Relaxed structures from a DFT study of the gas-phase reaction Zr(N(CH3)2)4 + cyclo[OSiH2OSiH2] → Zr(OSiH2OSiH2N(CH3)2)(N(CH3)2)3; second reactant: a molecular model of a siloxane ring of two Si, surface modeled: silica

They can include metastable forms and fragments. Learned potentials proposed many of the starting structures.

A free molecule (8 C, 28 H, 4 N, 2 O, 2 Si and 1 Zr atoms, singlet), relaxed in ωB97X-D3(BJ):
45
pbc="F F F"
Zr 0.166 -0.158 -0.445
C -2.593 0.556 1.407
H -2.369 1.588 1.103
H -3.121 0.061 0.579
H -3.266 0.581 2.284
N -1.334 -0.147 1.704
C -0.556 0.601 2.704
H -0.248 1.572 2.284
H -1.145 0.795 3.62
H 0.351 0.039 2.964
Si -1.628 -1.797 2.247
H -2.387 -1.752 3.524
H -0.308 -2.427 2.46
O -2.533 -2.582 1.147
Si -2.326 -2.614 -0.498
H -2.116 -4.028 -0.898
H -3.583 -2.094 -1.098
O -1.067 -1.692 -0.876
C -1.55 1.845 -1.551
H -1.278 2.411 -2.464
H -2.468 2.306 -1.134
H -1.829 0.826 -1.886
N -0.464 1.792 -0.59
C -0.048 3.1 -0.151
H -0.866 3.649 0.36
H 0.791 3.027 0.561
H 0.288 3.736 -0.995
C 2.595 0.415 0.931
H 3.571 0.223 0.444
H 2.788 0.704 1.985
H 2.174 1.312 0.432
N 1.688 -0.704 0.808
C 2.247 -1.962 1.235
H 1.558 -2.788 0.997
H 3.211 -2.176 0.731
H 2.434 -1.994 2.328
C 1.483 0.912 -3.175
H 1.077 0.667 -4.178
H 2.572 1.085 -3.303
H 1.032 1.862 -2.85
N 1.214 -0.125 -2.21
C 1.833 -1.386 -2.564
H 1.608 -2.16 -1.809
H 2.937 -1.306 -2.63
H 1.465 -1.773 -3.535

An intermediate (8 C, 28 H, 4 N, 2 O, 2 Si and 1 Zr atoms, singlet), relaxed in ωB97X-D3(BJ):
45
pbc="F F F"
Zr -0.153 0.127 0.166
C -0.653 1.478 2.717
H -1.613 1.125 2.299
H -0.524 0.978 3.697
H -0.753 2.565 2.904
N 0.439 1.188 1.804
C 1.721 1.628 2.303
H 1.978 1.145 3.267
H 1.74 2.723 2.474
H 2.517 1.391 1.582
C -1.98 2.519 -0.67
H -1.744 3.183 -1.523
H -3.075 2.558 -0.508
H -1.49 2.938 0.223
N -1.522 1.165 -0.906
C -2.116 0.554 -2.077
H -1.726 -0.468 -2.224
H -3.217 0.475 -1.989
H -1.886 1.119 -3
C 2.032 -1.831 -0.05
H 1.544 -2.557 0.62
H 2.425 -1.001 0.56
H 2.9 -2.321 -0.527
N 1.086 -1.329 -1.056
C 0.471 -2.454 -1.755
H -0.259 -2.091 -2.492
H -0.048 -3.117 -1.043
H 1.23 -3.047 -2.299
C -0.713 -2.044 2.288
H 0.198 -1.542 2.655
H -1.465 -1.998 3.101
H -0.468 -3.116 2.136
N -1.192 -1.412 1.077
C -2.414 -2.02 0.597
H -2.772 -1.516 -0.315
H -3.228 -1.954 1.348
H -2.283 -3.095 0.357
O 2.58 1.458 -2.902
Si 2.285 2.356 -1.587
H 1.244 3.405 -1.717
H 3.471 2.915 -0.892
O 1.691 1.004 -0.787
Si 1.898 -0.036 -2.225
H 0.755 -0.149 -3.171
H 3.091 -0.896 -2.462

The reactants' complex (8 C, 28 H, 4 N, 2 O, 2 Si and 1 Zr atoms, singlet), relaxed in ωB97X-D3(BJ):
45
pbc="F F F"
Zr 0.375 -0.104 0.137
C 2.58 1.826 1.063
H 3.001 1.347 0.163
H 2.563 2.921 0.883
H 3.287 1.645 1.897
N 1.259 1.301 1.351
C 0.688 1.89 2.543
H 0.578 2.99 2.452
H 1.313 1.698 3.437
H -0.311 1.473 2.748
C -1.53 2.443 -0.528
H -0.878 3.103 0.07
H -2.011 3.048 -1.318
H -2.324 2.037 0.11
N -0.753 1.35 -1.109
C 0.351 1.875 -1.92
H 0.987 1.049 -2.288
H -0.019 2.408 -2.812
H 0.983 2.558 -1.33
C 2.471 -1.548 -1.878
H 3.488 -1.135 -2.033
H 1.823 -1.174 -2.686
H 2.539 -2.647 -1.995
N 1.934 -1.184 -0.588
C 2.714 -1.697 0.525
H 2.256 -1.406 1.49
H 3.748 -1.299 0.531
H 2.773 -2.802 0.514
C -0.722 -2.699 1.478
H 0.132 -3.109 0.917
H -0.577 -2.935 2.55
H -1.631 -3.228 1.136
N -0.832 -1.271 1.255
C -1.953 -0.667 1.95
H -2.037 0.403 1.7
H -1.849 -0.753 3.049
H -2.911 -1.131 1.652
O -2.462 -1.505 -2.674
Si -3.659 -1.355 -1.575
H -3.724 -2.431 -0.55
H -5.02 -1.143 -2.13
O -2.974 0.044 -0.98
Si -1.668 -0.046 -2.074
H -0.387 -0.851 -1.776
H -1.607 0.708 -3.354
